Relaxed crystal structures

ScTa3N4 (P-3m1), relaxed in r2SCAN:
{"group": "P-3m1", "cell": {"a": 3.003, "c": 10.928}, "sites": [["Sc", "1a", 0, 0, 0], ["Ta", "1b", 0, 0, 0.5], ["Ta", "2d", "2/3", "1/3", 0.2441], ["N", "2d", "1/3", "2/3", 0.1221], ["N", "2d", "1/3", "2/3", 0.3687]]}

ScMo2N4 (Pnnm), relaxed in r2SCAN:
{"group": "Pnnm", "cell": {"a": 10.728, "b": 5.002, "c": 2.946}, "sites": [["Sc", "2a", 0, 0, 0], ["Mo", "4g", 0.2432, 0.3487, 0], ["N", "4g", 0.1442, 0.691, 0], ["N", "4g", 0.3724, 0.672, 0]]}

ScMo3N6 (P6322), relaxed in r2SCAN:
{"group": "P6_322", "cell": {"a": 5.02, "c": 10.807}, "sites": [["Sc", "2c", "1/3", "2/3", 0.25], ["Mo", "6g", 0.3257, 0, 0], ["N", "12i", 0.6532, 0.9924, 0.1115]]}

Sc2Cr3N6 (P63/mcm), relaxed in r2SCAN:
{"group": "P6_3/mcm", "cell": {"a": 4.845, "c": 10.363}, "sites": [["Sc", "4d", "1/3", "2/3", 0], ["Cr", "6g", 0.3287, 0, 0.25], ["N", "12k", 0.6635, 0, 0.1377]]}

Sc2Mo6N9 (P63/mcm), relaxed in r2SCAN:
{"group": "P6_3/mcm", "cell": {"a": 5.052, "c": 16.181}, "sites": [["Sc", "4d", "1/3", "2/3", 0], ["Mo", "12k", 0.3304, 0, 0.1634], ["N", "12k", 0.6616, 0, 0.0864], ["N", "6g", 0.6627, 0, 0.25]]}

Mn4ScN5 (I4/m), relaxed in r2SCAN:
{"group": "I4/m", "cell": {"a": 6.722, "c": 4.276}, "sites": [["Sc", "2a", 0, 0, 0], ["Mn", "8h", 0.1969, 0.3981, 0], ["N", "2b", 0, 0, 0.5], ["N", "8h", 0.3075, 0.1061, 0]]}

Mn4ScN5 (R-3m), relaxed in r2SCAN:
{"group": "R-3m", "cell": {"a": 3.024, "c": 36.505}, "sites": [["Sc", "3a", 0, 0, 0], ["Mn", "6c", 0, 0, 0.1993], ["Mn", "6c", 0, 0, 0.4016], ["N", "3b", 0, 0, 0.5], ["N", "6c", 0, 0, 0.1009], ["N", "6c", 0, 0, 0.2976]]}

Mn3ScN4 (Pm-3m), relaxed in r2SCAN:
{"group": "Pm-3m", "cell": {"a": 4.288}, "sites": [["Mn", "3c", 0, 0.5, 0.5], ["Sc", "1a", 0, 0, 0], ["N", "1b", 0.5, 0.5, 0.5], ["N", "3d", 0.5, 0, 0]]}

Mn4ScN5 (C2/m), relaxed in r2SCAN:
{"group": "C2/m", "cell": {"a": 9.961, "b": 3.034, "c": 7.362, "beta": 119.97}, "sites": [["Sc", "2a", 0, 0, 0], ["Mn", "4i", 0.3974, 0, 0.5934], ["Mn", "4i", 0.8071, 0, 0.2077], ["N", "2c", 0, 0, 0.5], ["N", "4i", 0.2085, 0, 0.3072], ["N", "4i", 0.599, 0, 0.8886]]}

Mn4ScN5 (P3m1), relaxed in r2SCAN:
{"group": "P3m1", "cell": {"a": 3.162, "c": 12.838}, "sites": [["Sc", "1a", 0, 0, 0], ["N", "1b", "1/3", "2/3", 0.0806], ["Mn", "1b", "1/3", "2/3", 0.2196], ["N", "1c", "2/3", "1/3", 0.2645], ["Mn", "1c", "2/3", "1/3", 0.4174], ["N", "1a", 0, 0, 0.4718], ["Mn", "1a", 0, 0, 0.6173], ["N", "1b", "1/3", "2/3", 0.6604], ["Mn", "1b", "1/3", "2/3", 0.8129], ["N", "1c", "2/3", "1/3", 0.8857]]}

Mn4ScN5 (Immm), relaxed in r2SCAN:
{"group": "Immm", "cell": {"a": 2.992, "b": 4.329, "c": 14.895}, "sites": [["Sc", "2a", 0, 0, 0], ["Mn", "4i", 0, 0, 0.2018], ["Mn", "4i", 0, 0, 0.3974], ["N", "2d", 0.5, 0, 0.5], ["N", "4j", 0.5, 0, 0.1065], ["N", "4j", 0.5, 0, 0.2973]]}

Mn4ScN5 (Immm), relaxed in PBEsol:
{"group": "Immm", "cell": {"a": 2.925, "b": 4.227, "c": 14.537}, "sites": [["Sc", "2a", 0, 0, 0], ["Mn", "4i", 0, 0, 0.2018], ["Mn", "4i", 0, 0, 0.3957], ["N", "2d", 0.5, 0, 0.5], ["N", "4j", 0.5, 0, 0.1089], ["N", "4j", 0.5, 0, 0.2981]]}
